Relaxed surfaces of Li4BiFeTe2O12 (P1)

Miller indices refer to the conventional cell with roughly a = 5.2 Å, b = 5.5 Å, c = 7.6 Å, alpha = 86.1°, beta = 90.0°, gamma = 89.8°. A slab's termination, or an adsorbate's site, needn't be the most stable one. Unless it was free, the lattice is the bulk crystal's, which may come from another functional.

A (011) slab (6 Bi, 6 Fe, 24 Li, 72 O and 12 Te atoms), relaxed in r2SCAN with the first 40 atoms held:
120
Lattice="8.9066 0 0 0.0214 10.2686 0 0 0 27.4663" pbc="T T F"
Li -0.001 -0.001 11.844
Li 4.824 2.535 11.783
Li 0.01 5.133 11.844
Li 4.835 7.67 11.783
O 4.586 0.656 12.42
O 1.749 0.868 12.43
O 7.381 0.995 12.39
O 6.357 3.561 12.401
O 4.597 5.791 12.42
O 1.76 6.002 12.43
O 7.392 6.129 12.39
O 6.368 8.695 12.401
O 0.242 3.279 12.466
O 3.097 3.458 12.453
O 0.253 8.413 12.466
O 3.108 8.592 12.453
Te 7.608 2.56 13.426
Te 3.157 5.129 13.432
Te 7.619 7.694 13.426
Te 3.168 10.263 13.432
Li 6.201 5.109 13.812
Li 6.212 10.244 13.812
Li 1.556 2.597 14.309
Li 1.567 7.732 14.309
O 3.162 1.549 14.648
O 8.824 1.664 14.636
O 6.219 1.805 14.603
O 7.74 4.066 14.626
O 4.516 4.356 14.617
O 3.172 6.684 14.648
O 8.835 6.798 14.636
O 6.229 6.94 14.603
O 7.751 9.2 14.626
O 4.527 9.49 14.617
O 1.829 4.478 14.659
O 1.839 9.613 14.659
Fe 0.143 5.127 15.606
Fe 0.154 10.261 15.606
Bi 4.656 2.571 15.684
Bi 4.667 7.705 15.684
Li 1.945 2.635 7.375
Li 1.956 7.77 7.375
Li 6.423 5.05 7.546
Li 6.433 10.184 7.547
O 7.977 0.82 7.813
O 7.988 5.954 7.812
O 1.971 0.828 7.866
O 0.38 3.528 7.904
O 1.983 5.962 7.865
O 0.391 8.663 7.903
O 3.504 3.482 7.968
O 3.515 8.617 7.967
O 6.3 3.275 8.068
O 6.312 8.409 8.068
O 4.881 0.899 8.156
O 4.892 6.033 8.157
Te 0.515 0.064 8.638
Li 7.884 2.502 8.64
Te 0.526 5.198 8.638
Li 7.895 7.636 8.639
Te 4.814 2.648 8.918
Te 4.826 7.782 8.918
Li 3.35 0.043 8.969
Li 3.36 5.178 8.97
O 0.248 1.512 10.034
O 0.259 6.646 10.033
O 6.019 1.425 10.12
O 6.03 6.56 10.122
O 3.497 1.871 10.19
O 1.527 4.441 10.178
O 3.507 7.005 10.189
O 1.538 9.575 10.178
O 4.907 4.092 10.314
O 7.506 4.497 10.306
O 4.917 9.226 10.314
O 7.517 9.63 10.307
Bi 1.728 2.552 11.069
Fe 6.181 5.059 11.111
Bi 1.738 7.687 11.069
Fe 6.192 10.194 11.111
Li 2.979 0.047 16.102
Li 2.989 5.181 16.102
Li 7.76 2.554 16.397
Li 7.77 7.689 16.397
O 7.623 0.67 17.044
O 0.408 3.553 16.999
O 7.634 5.804 17.044
O 0.419 8.688 16.999
O 1.638 1.009 17.1
O 1.649 6.143 17.101
O 6.161 3.461 17.169
O 6.171 8.595 17.169
O 4.698 0.765 17.25
O 3.162 3.562 17.258
O 4.708 5.9 17.25
O 3.173 8.697 17.258
Te 1.647 2.638 18.117
Te 6.249 5.1 18.136
Te 1.657 7.772 18.117
Te 6.26 10.234 18.136
Li 0.242 0.038 18.393
Li 0.253 5.173 18.393
Fe 3.246 5.128 18.696
Fe 3.257 10.262 18.696
Li 4.675 2.581 18.753
Li 4.686 7.715 18.753
O 0.283 1.819 19.224
O 2.971 1.771 19.234
O 2.981 6.905 19.234
O 0.293 6.953 19.224
O 6.212 1.574 19.281
O 1.721 4.163 19.294
O 6.223 6.708 19.281
O 1.731 9.297 19.294
O 4.895 4.411 19.354
O 7.608 4.411 19.357
O 4.906 9.545 19.354
O 7.619 9.545 19.357
Bi 7.658 2.581 20.345
Bi 7.669 7.715 20.345

A (01-2) slab (8 Bi, 8 Fe, 32 Li, 96 O and 16 Te atoms), relaxed in r2SCAN with the first 60 atoms held:
160
Lattice="10.2687 0 0 -5.0902 13.6577 0 0 0 26.6484" pbc="T T F"
O -0.966 13.117 11.717
O 4.168 13.117 11.717
Li 2.536 2.093 11.834
Li 7.671 2.093 11.834
O 0.793 6.338 11.823
O 5.927 6.338 11.823
O -0.643 8.535 11.893
O 4.492 8.535 11.893
Te -2.532 12.082 11.945
Te 2.603 12.082 11.945
O -0.869 3.974 12.024
O 4.265 3.974 12.024
Bi 2.577 5.272 11.971
Bi 7.711 5.272 11.971
O 0.655 1.745 12.104
O 5.789 1.745 12.104
Li -2.522 9.174 12.124
Li 2.612 9.174 12.124
O -4.038 10.883 12.079
O 1.096 10.883 12.079
Li 5.117 0.011 13.242
Li 10.251 0.011 13.242
O -1.638 10.877 13.168
O 3.496 10.877 13.168
O 3.581 1.761 13.443
O 8.715 1.761 13.443
Te 0.001 2.977 13.427
Te 5.136 2.977 13.427
O 1.673 3.956 13.366
O 6.807 3.956 13.366
Fe 0.033 9.908 13.39
Fe 5.167 9.908 13.39
O -1.795 6.359 13.531
O 3.339 6.359 13.531
Li 0.035 7.15 13.504
Li 5.17 7.15 13.504
O -3.253 13.048 13.481
O 1.881 13.048 13.481
O 1.583 8.561 13.657
O 6.718 8.561 13.657
O -0.987 8.576 14.686
O 4.147 8.576 14.686
O 0.772 1.797 14.792
O 5.906 1.797 14.792
Li -2.575 11.21 14.803
Li 2.56 11.21 14.803
Bi 2.556 0.731 14.94
Bi 7.69 0.731 14.94
O -0.664 3.994 14.861
O 4.471 3.994 14.861
Te -2.552 7.541 14.914
Te 2.582 7.541 14.914
O 1.075 6.341 15.047
O 6.21 6.341 15.047
O -0.846 13.09 14.993
O 4.289 13.09 14.993
Li 2.591 4.632 15.093
Li 7.726 4.632 15.093
O 0.678 10.862 15.073
O 5.812 10.862 15.073
O -1.079 6.056 7.289
O 4.053 6.051 7.331
O 3.061 1.722 7.56
O 8.258 1.742 7.565
Li -0.217 1.291 7.713
Li 4.928 2.024 7.687
O 1.641 4.216 7.836
O 6.749 4.162 7.816
Fe 0.076 5.185 8.058
Fe 5.216 5.183 8.092
O -0.172 11.901 8.628
O 5.33 12.118 8.597
Li 7.851 5.917 8.69
Li 2.683 5.95 8.684
O 4.214 3.841 8.814
O 4.651 13.247 8.818
Te 2.521 2.868 8.902
Te 7.704 2.873 8.907
O -0.979 3.983 8.919
O -0.598 13.127 8.869
Li 2.613 0.161 9.048
Bi -2.482 9.691 8.988
Bi 2.614 9.664 9.005
O 0.888 6.502 9.068
O 6.046 6.496 9.069
O -0.674 8.679 9.102
O 4.431 8.658 9.097
Li 7.717 0.181 9.195
O 0.932 1.816 9.189
O 6.121 1.777 9.181
O 3.483 1.731 10.194
O 8.637 1.733 10.213
Li 5.143 3.343 10.441
Li 0.009 3.365 10.434
O 3.635 6.327 10.382
O -1.527 6.368 10.4
Fe 5.129 0.687 10.548
O 1.903 3.896 10.473
O 7.028 3.888 10.474
Te 0.041 7.531 10.484
Te 5.184 7.535 10.479
O 1.697 8.554 10.488
O 6.82 8.579 10.462
O -1.834 10.963 10.492
O 3.297 10.988 10.453
Fe 0.013 0.699 10.575
Li 5.142 11.568 10.61
O -3.53 13.1 10.633
O 1.594 13.085 10.646
Li 0.023 11.584 10.669
O -1.66 6.278 16.115
O 3.475 6.278 16.114
Li 0.131 9.265 16.073
Li 5.265 9.265 16.073
Fe 0.012 5.237 16.258
Fe 5.147 5.237 16.257
O -3.553 13.164 16.347
O 1.582 13.164 16.347
O 1.908 8.563 16.418
O 7.042 8.563 16.418
O -1.559 10.84 16.428
O 3.575 10.84 16.428
O 3.36 1.87 16.479
O 8.495 1.87 16.479
O 1.623 4.04 16.483
O 6.758 4.04 16.484
Te -0.063 12.045 16.454
Te 5.072 12.045 16.454
Li 0.011 1.303 17.269
Li 5.147 1.303 17.265
O 0.76 10.893 17.734
O 5.895 10.894 17.734
O -0.728 13.203 17.733
O 4.406 13.203 17.734
Te 2.557 3.162 17.824
Te 7.692 3.162 17.824
O -0.799 3.808 17.83
O 4.334 3.809 17.83
O 0.594 6.349 17.813
O 5.728 6.349 17.812
Li 2.469 6.04 17.922
Li 7.603 6.04 17.922
Li 2.549 0.054 17.954
Li 7.682 0.053 17.954
Bi -2.613 9.774 18.071
Bi 2.521 9.774 18.071
O 1.622 1.688 18.433
O 6.756 1.687 18.432
O -1.845 7.49 18.879
O 3.289 7.49 18.879
O 2.09 4.339 19.154
O 7.225 4.339 19.154
Te -0.109 7.14 19.325
Te 5.026 7.14 19.325
O 0.721 8.745 19.48
O 5.855 8.746 19.48
Li 0.266 4.246 19.588
Li 5.401 4.246 19.588
O -0.023 5.894 20.615
O 5.111 5.894 20.615

A (001) slab (4 Bi, 4 Fe, 16 Li, 48 O and 8 Te atoms), relaxed in r2SCAN with the first 30 atoms held:
80
Lattice="7.4554 0 0 -0.4125 7.4728 0 0 0 28.5571" pbc="T T F"
Bi 1.597 2.036 11.543
Te 5.329 2.035 11.506
Te 1.395 5.771 11.506
Bi 5.118 5.773 11.543
O 2.333 0.099 11.991
O 7.119 1.406 12.003
O 5.855 3.835 11.991
O 3.186 5.142 12.003
O 4.824 1.596 13.263
O 0.891 5.333 13.263
O 2.078 2.63 13.443
O 5.6 6.366 13.443
Li 3.239 0.508 13.806
Li 6.76 4.245 13.806
Li 6.775 0.69 13.854
Li 2.841 4.426 13.854
O 1.14 0.403 14.704
O 4.662 4.14 14.704
O 7.038 2.569 14.755
O 3.104 6.305 14.755
Te 1.39 2.238 15.248
Te 4.911 5.975 15.248
Fe 5.048 2.314 15.267
Fe 1.114 6.05 15.267
O 5.676 0.32 15.624
O 3.223 1.738 15.612
O 1.742 4.057 15.624
O 6.745 5.474 15.612
O 0.918 1.691 17.062
O 4.439 5.427 17.062
O 1.559 0.005 7.178
O 5.08 3.741 7.178
O -0.084 2.166 7.29
O 3.438 5.902 7.29
Te 1.708 1.786 7.808
Te 5.23 5.522 7.808
Fe 5.519 2.001 7.864
Fe 1.586 5.737 7.864
O 3.609 1.524 7.962
O 7.131 5.261 7.962
O 1.93 3.662 8.088
O 5.451 7.399 8.088
Li 3.873 0.004 9.203
Li -0.061 3.74 9.203
O 1.241 1.308 9.572
O 4.762 5.044 9.572
Li 7.005 0.307 9.681
O 6.006 2.339 9.69
Li 3.071 4.043 9.681
O 2.072 6.075 9.69
O 5.053 0.204 10.782
O 3.572 2.501 10.839
O 1.119 3.941 10.782
O 7.094 6.238 10.839
O 5.572 2.706 17.148
O 1.638 6.443 17.148
Li 2.929 0.701 17.227
Li 6.626 0.78 17.226
Li 6.45 4.437 17.227
Li 2.692 4.516 17.226
O 4.569 0.589 18.236
O 0.635 4.325 18.236
O 3.122 2.869 18.291
O 6.643 6.605 18.291
Te 4.872 2.42 18.922
Te 0.938 6.157 18.922
Bi 1.133 2.467 19.046
Bi 4.655 6.203 19.046
O 1.869 0.468 19.432
O 6.657 1.761 19.421
O 5.391 4.205 19.432
O 2.723 5.498 19.421
O 4.424 1.932 20.661
O 0.49 5.669 20.661
Li 5.96 0.872 21.045
Li 2.741 1.295 21.027
O 1.567 2.803 20.965
Li 2.026 4.609 21.045
Li 6.262 5.031 21.027
O 5.088 6.539 20.965

A (111) slab (4 Bi, 4 Fe, 16 Li, 48 O and 8 Te atoms, net moment 0.8 μB), relaxed in r2SCAN with the first 31 atoms held:
80
Lattice="7.4554 0 0 -3.513 8.1845 0 0 0 27.1311" pbc="T T F"
O 4.67 0.04 10.94
Te 1.404 3.625 11.126
Bi 5.126 3.592 11.143
O -1.762 7.351 11.24
O -0.359 4.389 11.295
O 0.899 1.842 11.443
Li 3.046 6.073 12.153
Li -0.811 6.1 12.31
O 5.608 2.099 12.46
O 3.24 7.939 12.529
O 4.606 4.995 12.596
Te 4.92 0.291 12.838
Fe 1.123 0.304 12.915
O 3.113 0.876 12.938
O 1.929 3.916 12.968
O 0.935 6.596 13.077
Li 2.835 2.426 14.082
O -1.859 6.882 14.054
O -0.74 4.438 14.166
Li 6.371 2.456 14.267
O 0.736 1.563 14.352
Te 4.925 5.149 14.538
Bi 1.192 5.115 14.555
O 5.272 0.689 14.652
O 3.162 5.912 14.707
O 4.42 3.365 14.854
Li -0.887 7.596 15.565
Li 2.711 7.623 15.722
O 2.819 1.278 15.941
O 1.674 3.622 15.871
O 0.672 6.518 16.008
O 4.379 0.829 7.069
O -1.34 3.856 7.156
O -0.482 1.309 7.395
Li 0.261 7.271 7.4
Li 3.35 7.637 7.504
O -2.378 6.788 7.601
Bi 1.714 2.174 7.7
Te 5.372 2.258 7.711
Li 4.501 4.938 7.663
O 3.707 3.2 7.889
O 1.971 6.398 8.005
Li -0.417 4.639 8.732
O 2.04 0.682 9.119
O -0.17 6.538 9.146
O 1.014 3.454 9.226
Te -2.067 7.047 9.425
O 5.743 2.268 9.593
O 5.035 5.121 9.632
Fe 1.696 6.854 9.611
O 3.484 7.556 9.687
Li 6.775 0.965 10.699
O 2.055 5.394 10.742
O 3.19 2.91 10.834
Li 2.852 0.965 10.867
Te 0.982 1.776 16.238
Fe 4.685 1.728 16.289
O -0.794 2.425 16.345
O -2.072 5.513 16.409
O -2.99 8.121 16.477
Li -1.177 4.056 17.243
O 5.168 0.262 17.429
Li 2.714 4.052 17.374
O 2.77 5.959 17.527
O 4.376 3.124 17.678
Te 1.009 6.708 17.965
O 1.403 2.15 18.066
Bi -2.807 6.726 18.129
O 0.376 4.89 18.182
O -0.765 7.398 18.18
Fe 0.784 3.453 19.291
Li 2.37 0.742 19.391
Te 4.495 3.252 19.535
O 4.991 5.091 19.512
O -3.099 8.095 19.529
O -1.017 2.89 19.701
O 1.49 7 19.725
Li 5.976 0.528 19.791
O 2.605 3.747 19.788
O 4.169 1.557 20.156

A (110) slab (6 Bi, 6 Fe, 24 Li, 72 O and 12 Te atoms), relaxed in r2SCAN with the first 40 atoms held:
120
Lattice="7.4554 0 0 0.8418 14.9684 0 0 0 24.8393" pbc="T T F"
O 4.027 4.973 10.961
O 5.702 7.39 10.975
O 4.448 12.457 10.961
O 6.123 14.874 10.975
O 0.131 1.351 11.1
O 1.732 3.704 11.084
O 0.552 8.836 11.1
O 2.153 11.188 11.084
Te 5.753 1.688 11.619
Te 2.237 5.436 11.616
Bi 5.96 5.398 11.615
Te 6.174 9.172 11.619
Te 2.658 12.92 11.616
Bi 6.381 12.882 11.615
Fe 1.956 1.665 11.693
Fe 2.377 9.149 11.693
O 3.946 2.163 11.975
O 2.909 7.2 11.975
O 4.367 9.647 11.975
O 3.33 14.684 11.975
O 6.442 3.469 12.106
O 0.474 6.039 12.114
O 6.863 10.953 12.106
O 0.895 13.523 12.114
O 6.106 1.216 13.415
O 2.763 4.855 13.388
O 6.526 8.7 13.415
O 3.184 12.339 13.388
O 1.57 2.13 13.547
O 5.439 5.985 13.548
O 1.99 9.614 13.547
O 5.86 13.469 13.548
Li 3.88 7.146 13.645
Li 4.301 14.63 13.645
Li 3.668 3.021 13.699
Li 4.089 10.505 13.699
Li 7.478 7.099 13.797
Li 7.899 14.583 13.797
Li 7.204 2.964 13.878
Li 7.625 10.448 13.878
O 0.301 5.271 6.991
O 0.722 12.755 6.991
O 1.736 0.302 7.056
O 2.157 7.786 7.056
O 4.06 1.586 7.359
O 5.586 3.904 7.407
O 4.481 9.07 7.359
O 6.007 11.388 7.407
Bi 2.371 5.658 7.706
Bi 2.791 13.142 7.706
Te 2.257 1.827 7.992
Fe 5.804 1.963 8.012
Te 6.189 5.6 7.973
Te 2.678 9.311 7.992
Fe 6.225 9.448 8.012
Te 6.61 13.085 7.973
O 0.404 2.302 8.179
O 6.736 7.44 8.17
O 0.825 9.786 8.179
O 7.157 14.924 8.17
O 2.738 3.616 8.348
O 4.444 6.211 8.316
O 3.159 11.1 8.348
O 4.865 13.695 8.316
O 2.592 1.334 9.746
O 6.775 5.047 9.683
O 3.013 8.818 9.746
O 7.195 12.532 9.683
O 5.486 2.376 9.831
O 1.949 6.152 9.75
Li 0.434 7.403 9.815
O 5.907 9.86 9.831
O 2.369 13.637 9.75
Li 0.855 14.887 9.815
Li 0.207 3.233 9.935
Li 0.628 10.717 9.935
Li 3.925 7.185 10.07
Li 4.346 14.669 10.07
Li 3.652 3.209 10.153
Li 4.073 10.693 10.153
O 7.544 4.787 14.616
O 1.814 7.223 14.626
O 7.965 12.271 14.616
O 2.235 14.707 14.626
O 3.718 1.177 14.769
O 5.267 3.479 14.76
O 4.139 8.661 14.769
O 5.687 10.964 14.76
Fe 5.48 1.423 15.344
Te 1.804 1.474 15.34
Fe 5.901 8.907 15.344
Te 2.225 8.958 15.34
Bi 1.987 5.213 15.373
Te 5.761 5.218 15.353
Bi 2.407 12.697 15.373
Te 6.182 12.702 15.353
O 7.441 1.966 15.682
O 6.471 7.016 15.679
O 7.862 9.451 15.682
O 6.892 14.5 15.679
O 2.478 3.247 15.829
O 4.002 5.822 15.82
O 2.899 10.732 15.829
O 4.423 13.306 15.82
O 5.189 1.772 16.959
O 5.61 9.256 16.959
O 2.227 1.034 17.097
Li 6.734 2.971 17.123
O 6.228 4.767 17.1
O 2.648 8.518 17.097
Li 7.155 10.455 17.124
O 6.649 12.252 17.1
Li 3.479 2.477 17.269
O 1.65 5.727 17.268
Li 3.9 9.961 17.269
O 2.071 13.211 17.268
Li 7.35 6.318 17.354
Li 3.215 6.781 17.373
Li 7.771 13.802 17.354
Li 3.636 14.266 17.373

A (110) slab (6 Bi, 6 Fe, 24 Li, 72 O and 12 Te atoms), relaxed in r2SCAN with the first 40 atoms held:
120
Lattice="7.4554 0 0 0.8418 14.9684 0 0 0 24.8393" pbc="T T F"
O 4.027 4.973 10.961
O 5.702 7.39 10.975
O 4.448 12.457 10.961
O 6.123 14.874 10.975
O 0.131 1.351 11.1
O 1.732 3.704 11.084
O 0.552 8.836 11.1
O 2.153 11.188 11.084
Te 5.753 1.688 11.619
Te 2.237 5.436 11.616
Bi 5.96 5.398 11.615
Te 6.174 9.172 11.619
Te 2.658 12.92 11.616
Bi 6.381 12.882 11.615
Fe 1.956 1.665 11.693
Fe 2.377 9.149 11.693
O 3.946 2.163 11.975
O 2.909 7.2 11.975
O 4.367 9.647 11.975
O 3.33 14.684 11.975
O 6.442 3.469 12.106
O 0.474 6.039 12.114
O 6.863 10.953 12.106
O 0.895 13.523 12.114
O 6.106 1.216 13.415
O 2.763 4.855 13.388
O 6.526 8.7 13.415
O 3.184 12.339 13.388
O 1.57 2.13 13.547
O 5.439 5.985 13.548
O 1.99 9.614 13.547
O 5.86 13.469 13.548
Li 3.88 7.146 13.645
Li 4.301 14.63 13.645
Li 3.668 3.021 13.699
Li 4.089 10.505 13.699
Li 7.478 7.099 13.797
Li 7.899 14.583 13.797
Li 7.204 2.964 13.878
Li 7.625 10.448 13.878
O 1.893 0.459 6.887
O 7.625 5.409 6.854
O 2.314 7.944 6.887
O 8.046 12.893 6.854
O 4.201 1.523 7.488
O 5.602 3.788 7.522
O 4.622 9.007 7.488
O 6.023 11.272 7.522
Bi 2.307 5.706 7.631
Bi 2.728 13.191 7.631
Te 2.237 1.861 8.013
Fe 5.847 1.911 8.039
Te 6.164 5.57 7.964
Te 2.658 9.345 8.013
Fe 6.268 9.395 8.039
Te 6.585 13.055 7.964
O 6.345 0.004 8.212
O 0.383 2.314 8.248
O 2.754 3.624 8.214
O 6.765 7.488 8.213
O 0.804 9.799 8.248
O 3.175 11.108 8.214
O 4.437 6.171 8.258
O 4.858 13.655 8.258
O 2.609 1.347 9.744
O 6.808 5.096 9.676
O 1.965 6.155 9.72
O 3.03 8.831 9.744
O 7.229 12.581 9.676
O 2.385 13.639 9.72
O 5.495 2.398 9.853
Li 7.833 7.325 9.901
O 5.915 9.883 9.853
Li 8.254 14.809 9.901
Li 7.613 3.228 9.989
Li 3.922 7.166 10.046
Li 8.034 10.712 9.989
Li 4.343 14.65 10.046
Li 3.677 3.218 10.15
Li 4.097 10.702 10.15
O 7.549 4.784 14.613
O 1.815 7.22 14.625
O 7.97 12.268 14.613
O 2.236 14.704 14.625
O 3.713 1.177 14.769
O 5.269 3.484 14.756
O 4.133 8.661 14.769
O 5.69 10.968 14.756
Fe 5.479 1.419 15.349
Te 1.807 1.472 15.343
Fe 5.9 8.903 15.349
Te 2.228 8.956 15.343
Bi 1.986 5.213 15.38
Te 5.764 5.213 15.359
Bi 2.407 12.697 15.38
Te 6.185 12.698 15.359
O 7.445 1.965 15.679
O 6.475 7.003 15.682
O 7.866 9.449 15.679
O 6.896 14.488 15.682
O 2.482 3.247 15.827
O 4.002 5.822 15.82
O 2.903 10.731 15.827
O 4.423 13.306 15.82
O 5.189 1.77 16.964
O 5.61 9.254 16.964
O 2.229 1.034 17.101
Li 6.737 2.962 17.127
O 6.229 4.756 17.104
O 2.65 8.518 17.101
Li 7.158 10.446 17.127
O 6.65 12.24 17.104
Li 3.48 2.478 17.273
O 1.651 5.727 17.277
Li 3.901 9.963 17.273
O 2.072 13.211 17.276
Li 7.348 6.311 17.358
Li 3.218 6.782 17.377
Li 7.769 13.795 17.358
Li 3.639 14.266 17.377

A (1-10) slab (6 Bi, 6 Fe, 24 Li, 72 O and 12 Te atoms), relaxed in r2SCAN with the first 40 atoms held:
120
Lattice="7.4842 0 0 0.845 14.9682 0 0 0 24.7668" pbc="T T F"
Li 0.304 4.119 10.947
Li 0.726 11.603 10.947
Li 7.894 7.47 10.984
Li 8.316 14.954 10.984
Li 3.854 4.062 11.125
Li 3.99 7.425 11.102
Li 4.276 11.546 11.125
Li 4.413 14.909 11.102
O 1 2.25 11.231
O 1.422 9.734 11.231
O 5.083 5.862 11.273
O 5.505 13.346 11.273
O 5.825 1.114 11.405
O 2.165 4.999 11.361
O 6.247 8.598 11.405
O 2.588 12.483 11.361
O 3.447 1.021 12.717
O 4.853 3.432 12.737
O 3.87 8.505 12.717
O 5.276 10.917 12.737
O 7.401 4.872 12.791
O 1.215 7.235 12.766
O 7.824 12.356 12.791
O 1.638 14.719 12.766
Fe 5.557 5.42 13.106
Fe 5.979 12.904 13.106
Te 5.263 1.649 13.171
Bi 1.523 1.687 13.168
Te 1.736 5.397 13.17
Te 5.685 9.133 13.171
Bi 1.945 9.171 13.168
Te 2.158 12.881 13.17
O 3.532 5.748 13.642
O 3.955 13.232 13.642
O 7.032 2.1 13.82
O 2.089 3.557 13.782
O 5.912 7.318 13.76
O 7.455 9.585 13.82
O 2.511 11.041 13.782
O 6.335 14.803 13.76
Li 3.865 0.711 7.42
Li 4.288 8.196 7.42
Li 0.637 0.204 7.541
O 4.979 2.248 7.514
Li 4.471 4.051 7.454
Li 1.06 7.688 7.541
O 5.402 9.732 7.514
Li 4.893 11.535 7.455
O 2.157 1.353 7.693
Li 0.361 4.497 7.687
O 6.074 5.116 7.692
O 2.58 8.837 7.693
Li 0.783 11.982 7.687
O 6.496 12.6 7.693
O 1.689 5.945 7.838
O 2.111 13.429 7.838
O 7.41 1.231 9.009
O 5.174 7.39 9.034
O 7.832 8.715 9.009
O 5.597 14.874 9.034
O 1.328 3.656 9.072
O 3.834 4.998 9.126
O 1.751 11.14 9.072
O 4.257 12.483 9.126
Te 1.752 1.842 9.438
Bi 5.475 1.899 9.41
Te 2.174 9.326 9.438
Bi 5.897 9.383 9.41
Fe 2.013 5.635 9.453
Te 5.68 5.577 9.456
Fe 2.435 13.119 9.453
Te 6.102 13.061 9.456
O 7.489 5.921 9.981
O 7.912 13.405 9.981
O 6.012 3.752 10.144
O 2.352 7.459 10.095
O 6.434 11.237 10.144
O 2.774 14.943 10.095
O 3.482 2.233 10.175
O 3.904 9.718 10.175
Li 3.838 3.857 14.609
Li 4.26 11.341 14.609
Li 4.021 7.302 14.718
Li 4.444 14.787 14.717
Li 7.416 3.812 14.816
Li 7.839 11.296 14.816
O 4.573 2.025 15.037
O 1.088 5.684 14.959
O 4.996 9.509 15.037
O 1.51 13.168 14.959
O 1.97 0.945 15.125
O 5.68 4.678 15.059
O 2.393 8.429 15.125
O 6.102 12.162 15.059
Li 7.244 7.083 15.18
Li 7.667 14.568 15.18
O 0.939 3.283 16.52
O 1.361 10.766 16.52
O 7.004 0.989 16.636
O 3.361 4.746 16.556
O 4.862 7.003 16.568
O 7.426 8.472 16.636
O 3.783 12.23 16.555
O 5.285 14.488 16.567
Fe 1.572 5.31 16.749
Fe 1.994 12.795 16.749
Te 1.307 1.434 16.803
Te 5.337 5.224 16.797
Te 1.729 8.917 16.803
Te 5.759 12.708 16.796
Bi 4.913 1.683 17.128
Bi 5.335 9.167 17.128
O 7.162 5.686 17.169
O 7.585 13.17 17.169
O 2.001 6.944 17.336
O 2.423 14.427 17.336
O 2.716 1.731 17.934
O 5.385 3.784 17.943
O 3.139 9.216 17.934
O 5.807 11.268 17.943

A (1-10) slab (6 Bi, 6 Fe, 24 Li, 72 O and 12 Te atoms, net moment 0.5 μB), relaxed in r2SCAN with the first 40 atoms held:
120
Lattice="7.4842 0 0 0.845 14.9682 0 0 0 24.7668" pbc="T T F"
Li 0.304 4.119 10.947
Li 0.726 11.603 10.947
Li 7.894 7.47 10.984
Li 8.316 14.954 10.984
Li 3.854 4.062 11.125
Li 3.99 7.425 11.102
Li 4.276 11.546 11.125
Li 4.413 14.909 11.102
O 1 2.25 11.231
O 1.422 9.734 11.231
O 5.083 5.862 11.273
O 5.505 13.346 11.273
O 5.825 1.114 11.405
O 2.165 4.999 11.361
O 6.247 8.598 11.405
O 2.588 12.483 11.361
O 3.447 1.021 12.717
O 4.853 3.432 12.737
O 3.87 8.505 12.717
O 5.276 10.917 12.737
O 7.401 4.872 12.791
O 1.215 7.235 12.766
O 7.824 12.356 12.791
O 1.638 14.719 12.766
Fe 5.557 5.42 13.106
Fe 5.979 12.904 13.106
Te 5.263 1.649 13.171
Bi 1.523 1.687 13.168
Te 1.736 5.397 13.17
Te 5.685 9.133 13.171
Bi 1.945 9.171 13.168
Te 2.158 12.881 13.17
O 3.532 5.748 13.642
O 3.955 13.232 13.642
O 7.032 2.1 13.82
O 2.089 3.557 13.782
O 5.912 7.318 13.76
O 7.455 9.585 13.82
O 2.511 11.041 13.782
O 6.335 14.803 13.76
Li 3.865 0.717 7.428
Li 4.288 8.202 7.428
Li 0.64 0.215 7.542
O 4.979 2.251 7.526
Li 4.462 4.048 7.462
Li 1.062 7.699 7.541
O 5.403 9.735 7.527
Li 4.885 11.532 7.462
O 2.159 1.364 7.699
Li 0.35 4.511 7.692
O 6.059 5.121 7.698
O 2.581 8.846 7.699
Li 0.773 11.997 7.691
O 6.482 12.606 7.697
O 1.683 5.955 7.847
O 2.107 13.439 7.846
O 7.413 1.244 9.004
O 5.173 7.392 9.034
O 7.835 8.726 9.004
O 5.595 14.876 9.034
O 1.332 3.673 9.067
O 3.817 5.007 9.129
O 1.754 11.156 9.066
O 4.241 12.49 9.129
Te 1.748 1.853 9.444
Bi 5.474 1.897 9.423
Te 2.169 9.337 9.444
Bi 5.897 9.381 9.424
Fe 2.007 5.637 9.462
Te 5.675 5.582 9.465
Fe 2.431 13.122 9.462
Te 6.098 13.066 9.464
O 7.494 5.924 9.979
O 7.916 13.409 9.979
O 6.009 3.758 10.138
O 2.35 7.443 10.088
O 6.432 11.242 10.138
O 2.773 14.931 10.089
O 3.477 2.235 10.176
O 3.898 9.717 10.176
Li 3.838 3.862 14.632
Li 4.258 11.329 14.619
Li 4.016 7.314 14.727
Li 4.437 14.777 14.729
Li 7.416 3.805 14.848
Li 7.827 11.292 14.825
O 1.506 13.165 14.949
O 4.575 2.027 15.028
O 5.69 4.692 15.04
O 1.099 5.692 14.958
O 5.004 9.512 15.024
O 6.096 12.166 15.043
O 1.966 0.923 15.116
O 2.409 8.471 15.121
Li 7.206 7.06 15.255
Li 7.606 14.483 15.281
O 0.943 3.238 16.511
O 4.858 7.015 16.536
O 1.364 10.817 16.519
O 3.783 12.194 16.52
O 3.399 4.754 16.569
O 7.438 8.558 16.576
O 5.27 14.474 16.551
O 6.985 0.947 16.666
Fe 1.989 12.736 16.735
Te 1.287 1.408 16.793
Te 5.318 5.225 16.785
Fe 1.565 5.359 16.751
Te 1.751 8.936 16.816
Te 5.739 12.695 16.789
Bi 4.902 1.683 17.129
O 7.129 5.719 17.148
Bi 5.342 9.16 17.131
O 7.563 13.18 17.125
O 2.41 14.351 17.304
O 1.988 7.064 17.368
O 2.69 1.654 17.942
O 5.436 3.753 17.901
O 3.178 9.349 17.897
O 5.806 11.269 17.948
